Relaxed structures from a DFT study of interstitial F at the metastable form of the Σ5 (310)[001] symmetric tilt grain boundary in θ-CuAl2

They can include metastable forms and reference structures, such as a clean host or a free molecule. Learned potentials proposed many of the starting structures, and made any amorphous part.

A slab (Al112Cu56F), relaxed in r2SCAN with the first 24 atoms held:
169
Lattice="9.5995 0 0 -2.3999 9.4891 0 0 0 39.15" pbc="T T F"
Al 1.202 6.825 18.48
Al 6.001 6.825 18.48
Al 1.202 3.579 18.765
Al 6.001 3.579 18.765
Cu 0.028 1.049 19.015
Cu 2.376 1.049 19.015
Cu 4.827 1.049 19.015
Cu 7.175 1.049 19.015
Al -1.198 5.928 19.406
Al 3.602 5.928 19.406
Al 3.602 2.924 19.927
Al 8.401 2.924 19.927
Al -1.198 8.62 20.423
Al 3.602 8.62 20.423
Al 1.202 2.212 21.069
Al 6.001 2.212 21.069
Al 3.602 0.432 21.234
Al 8.401 0.432 21.234
Cu 0.023 4.559 21.152
Cu 2.381 4.559 21.152
Cu 4.822 4.559 21.152
Cu 7.181 4.559 21.152
Al 1.202 6.794 21.172
Al 6.001 6.794 21.172
Al -1.212 6.896 6.516
Al 3.587 6.895 6.516
Al 1.187 7.23 7.515
Al 5.986 7.231 7.515
Cu -0.012 5.014 7.657
Cu 2.388 5.014 7.653
Cu 4.788 5.014 7.657
Cu 7.188 5.015 7.654
Al 1.188 2.911 8.124
Al 5.988 2.911 8.125
Al -1.197 8.997 8.104
Al 3.601 8.996 8.104
Al 3.589 3.432 9.232
Al 8.388 3.432 9.232
Al -1.211 6.538 9.288
Al 3.588 6.537 9.288
Cu -0.005 1.214 9.486
Cu 2.389 1.217 9.488
Cu 4.794 1.214 9.487
Cu 7.189 1.217 9.487
Al 1.191 8.521 9.844
Al 5.991 8.522 9.845
Al 1.191 5.283 9.909
Al 5.991 5.283 9.909
Al 1.19 2.846 11.065
Al 5.99 2.846 11.065
Al -1.211 9.162 11.146
Al 3.589 9.162 11.145
Cu -0.009 6.918 11.448
Cu 4.791 6.918 11.448
Cu 7.192 6.917 11.45
Cu 2.392 6.917 11.45
Al 3.594 4.649 11.649
Al 8.393 4.649 11.649
Al 3.593 1.507 11.718
Al 8.393 1.508 11.717
Al 1.192 8.572 12.94
Al 5.992 8.573 12.94
Al 1.188 5.34 13.037
Al 5.989 5.34 13.037
Cu -0.007 3.111 13.313
Cu 2.388 3.113 13.311
Cu 4.793 3.111 13.313
Cu 7.188 3.113 13.311
Al 1.193 0.871 13.555
Al 5.993 0.871 13.553
Al -1.204 7.14 13.668
Al 3.596 7.14 13.668
Al 3.588 1.517 14.885
Al 8.388 1.517 14.885
Al 3.594 4.732 14.898
Al 8.394 4.732 14.898
Cu -0.01 8.788 15.169
Cu 2.402 8.788 15.167
Cu 4.79 8.788 15.168
Cu 7.202 8.788 15.167
Al 1.198 6.546 15.449
Al 5.999 6.546 15.448
Al 1.198 3.38 15.561
Al 5.998 3.38 15.561
Al 1.199 0.955 16.746
Al 6 0.955 16.745
Al -1.204 7.306 16.878
Al 3.597 7.304 16.874
Cu -0.005 5.031 17.146
Cu 2.407 5.031 17.148
Cu 4.794 5.031 17.147
Cu 7.207 5.031 17.148
Al 3.604 2.716 17.242
Al 8.405 2.716 17.242
Al 1.201 9.152 17.331
Al 6 9.153 17.33
Al 3.602 2.85 22.691
Al 8.404 2.853 22.687
Al -1.195 6.104 22.698
Al 3.604 6.104 22.696
Cu 0.004 8.323 22.805
Cu 2.403 8.322 22.798
Cu 4.803 8.321 22.791
Cu 7.204 8.321 22.795
Al 1.205 0.986 23.337
Al 5.998 0.984 23.338
Al 1.199 4.261 23.367
Al 6 4.261 23.367
Al 1.204 6.725 24.441
Al 6.009 6.728 24.441
Al 8.405 0.331 24.544
Al 3.603 0.33 24.568
Cu 0.001 2.592 24.879
Cu 2.403 2.594 24.883
Cu 4.803 2.589 24.881
Cu 7.204 2.591 24.876
Al -1.198 4.854 25.096
Al 3.602 4.851 25.095
Al -1.198 8.056 25.104
Al 3.608 8.065 25.09
Al 1.212 0.941 26.417
Al 6.005 0.944 26.42
Al 1.2 4.193 26.468
Al 6.006 4.186 26.469
Cu 0.001 6.437 26.7
Cu 7.211 6.433 26.705
Cu 2.402 6.457 26.673
Cu 4.809 6.45 26.672
Al 1.195 8.679 27.02
Al 6.016 8.675 26.98
Al 3.607 2.315 27.104
Al 8.407 2.323 27.098
Al -1.194 4.769 28.245
Al 3.611 4.794 28.16
Al 3.615 7.984 28.324
Al -1.195 7.957 28.397
Cu 0.021 0.703 28.645
Cu 7.199 0.706 28.649
Cu 2.405 0.723 28.701
Cu 4.809 0.727 28.707
Al 1.204 2.939 28.854
Al 6.006 2.942 28.863
Al 1.189 6.135 28.919
Al 6.018 6.144 28.924
Al 1.22 8.542 30.143
Al 6.006 8.568 30.144
Al 8.407 2.245 30.202
Cu 2.415 4.518 30.347
Al 3.605 2.276 30.373
Cu 4.798 4.521 30.354
Cu 0.004 4.471 30.488
Cu 7.206 4.476 30.496
Al 3.607 6.737 30.696
Al -1.197 6.666 30.79
Al 1.24 0.421 30.987
Al 5.981 0.455 31
Al 1.353 2.969 32.05
Al 5.973 6.037 32.041
Al 5.861 2.997 32.079
Al 1.237 5.983 32.07
Cu 0.029 8.152 32.319
Cu 2.402 8.171 32.326
Cu 4.812 8.227 32.337
Cu 7.203 8.199 32.337
Al 8.436 0.883 32.578
Al 8.412 3.577 32.607
Al 3.605 4.512 32.622
Al 3.6 0.842 32.757
F 3.577 1.45 34.307

A slab (Al112Cu56F), relaxed in r2SCAN with the first 24 atoms held:
169
Lattice="9.5995 0 0 -2.3999 9.4891 0 0 0 39.15" pbc="T T F"
Al 1.202 6.825 18.48
Al 6.001 6.825 18.48
Al 1.202 3.579 18.765
Al 6.001 3.579 18.765
Cu 0.028 1.049 19.015
Cu 2.376 1.049 19.015
Cu 4.827 1.049 19.015
Cu 7.175 1.049 19.015
Al -1.198 5.928 19.406
Al 3.602 5.928 19.406
Al 3.602 2.924 19.927
Al 8.401 2.924 19.927
Al -1.198 8.62 20.423
Al 3.602 8.62 20.423
Al 1.202 2.212 21.069
Al 6.001 2.212 21.069
Al 3.602 0.432 21.234
Al 8.401 0.432 21.234
Cu 0.023 4.559 21.152
Cu 2.381 4.559 21.152
Cu 4.822 4.559 21.152
Cu 7.181 4.559 21.152
Al 1.202 6.794 21.172
Al 6.001 6.794 21.172
Al -1.211 6.894 6.514
Al 3.589 6.894 6.513
Al 1.189 7.229 7.512
Al 5.988 7.229 7.511
Cu -0.011 5.013 7.655
Cu 2.389 5.013 7.65
Cu 4.789 5.013 7.655
Cu 7.189 5.014 7.652
Al 1.189 2.91 8.121
Al 5.989 2.91 8.122
Al -1.197 8.995 8.102
Al 3.602 8.995 8.102
Al 3.589 3.431 9.229
Al 8.389 3.431 9.23
Al -1.209 6.536 9.286
Al 3.59 6.536 9.286
Cu -0.004 1.212 9.485
Cu 2.39 1.216 9.486
Cu 4.795 1.212 9.485
Cu 7.19 1.216 9.485
Al 1.192 8.52 9.842
Al 5.993 8.52 9.842
Al 1.193 5.282 9.906
Al 5.992 5.281 9.907
Al 1.192 2.846 11.063
Al 5.991 2.845 11.063
Al -1.21 9.161 11.145
Al 3.59 9.162 11.143
Cu -0.008 6.917 11.447
Cu 2.393 6.916 11.448
Cu 4.792 6.917 11.447
Cu 7.192 6.916 11.448
Al 3.595 4.649 11.647
Al 8.395 4.649 11.646
Al 3.594 1.507 11.717
Al 8.394 1.508 11.715
Al 1.194 8.571 12.94
Al 5.993 8.573 12.938
Al 1.19 5.34 13.037
Al 5.99 5.34 13.037
Cu -0.006 3.111 13.312
Cu 2.389 3.113 13.31
Cu 4.794 3.111 13.312
Cu 7.189 3.113 13.309
Al 1.194 0.871 13.554
Al 5.994 0.871 13.552
Al -1.202 7.139 13.666
Al 3.597 7.14 13.666
Al 3.589 1.517 14.884
Al 8.389 1.517 14.885
Al 3.595 4.732 14.897
Al 8.395 4.733 14.897
Cu -0.01 8.787 15.169
Cu 2.402 8.788 15.167
Cu 4.79 8.788 15.167
Cu 7.202 8.788 15.166
Al 1.198 6.547 15.449
Al 5.999 6.546 15.449
Al 1.199 3.379 15.56
Al 5.999 3.381 15.56
Al 1.199 0.955 16.745
Al 6 0.955 16.745
Al -1.203 7.306 16.878
Al 3.597 7.305 16.875
Cu -0.005 5.03 17.147
Cu 2.407 5.031 17.148
Cu 4.794 5.031 17.147
Cu 7.207 5.032 17.148
Al 3.606 2.716 17.241
Al 8.402 2.716 17.242
Al 1.2 9.152 17.33
Al 6 9.153 17.33
Al 3.599 2.855 22.689
Al 8.405 2.856 22.688
Al -1.197 6.097 22.71
Al 3.605 6.101 22.702
Cu 0.002 8.318 22.797
Cu 2.402 8.317 22.797
Cu 4.801 8.321 22.791
Cu 7.202 8.317 22.804
Al 1.202 0.985 23.335
Al 5.997 0.984 23.335
Al 1.196 4.269 23.369
Al 6.001 4.264 23.366
Al 3.599 0.33 24.541
Al 8.399 0.333 24.541
Al 1.201 6.724 24.458
Al 6.005 6.723 24.45
Cu -0.002 2.595 24.882
Cu 2.399 2.599 24.878
Cu 4.797 2.595 24.877
Cu 7.201 2.596 24.872
Al -1.2 4.851 25.115
Al 3.592 4.85 25.108
Al -1.198 8.035 25.106
Al 3.601 8.056 25.095
Al 1.21 0.931 26.383
Al 6.001 0.953 26.402
Al 1.197 4.178 26.496
Al 5.997 4.18 26.477
Cu -0.001 6.418 26.729
Cu 2.394 6.437 26.707
Cu 4.799 6.435 26.679
Cu 7.206 6.419 26.725
Al 1.184 8.665 26.98
Al 6.014 8.659 26.974
Al 3.598 2.342 27.101
Al 8.405 2.343 27.102
Al 3.578 4.784 28.238
Al -1.197 4.765 28.307
Al 3.599 8.019 28.271
Al -1.183 7.931 28.419
Cu 0.022 0.694 28.616
Cu 2.401 0.705 28.616
Cu 7.199 0.714 28.62
Cu 4.804 0.734 28.665
Al 1.194 2.958 28.896
Al 5.986 2.958 28.872
Al 6.01 6.099 28.926
Al 1.177 6.09 28.985
Al 6.001 8.542 30.111
Al 1.25 8.555 30.139
Al 8.394 2.217 30.183
Al 3.575 2.284 30.25
Cu 4.763 4.546 30.414
Cu -0.015 4.439 30.633
Cu 7.175 4.418 30.555
Cu 2.395 4.488 30.563
Al 3.58 6.823 30.596
Al -1.147 6.668 30.829
Al 1.234 0.373 30.863
Al 6.032 0.472 30.952
Al 6.043 6.102 31.951
Al 1.247 2.774 32.105
Al 1.237 6.108 32.074
Al 5.556 3.115 32.29
Cu 4.809 8.188 32.344
Cu 7.233 8.204 32.316
Cu 0.052 8.258 32.345
Cu 2.419 8.3 32.391
Al 8.489 0.82 32.559
Al 8.239 3.43 32.629
Al 3.553 0.997 32.657
Al 3.68 5.256 32.803
F 2.33 2.195 33.482
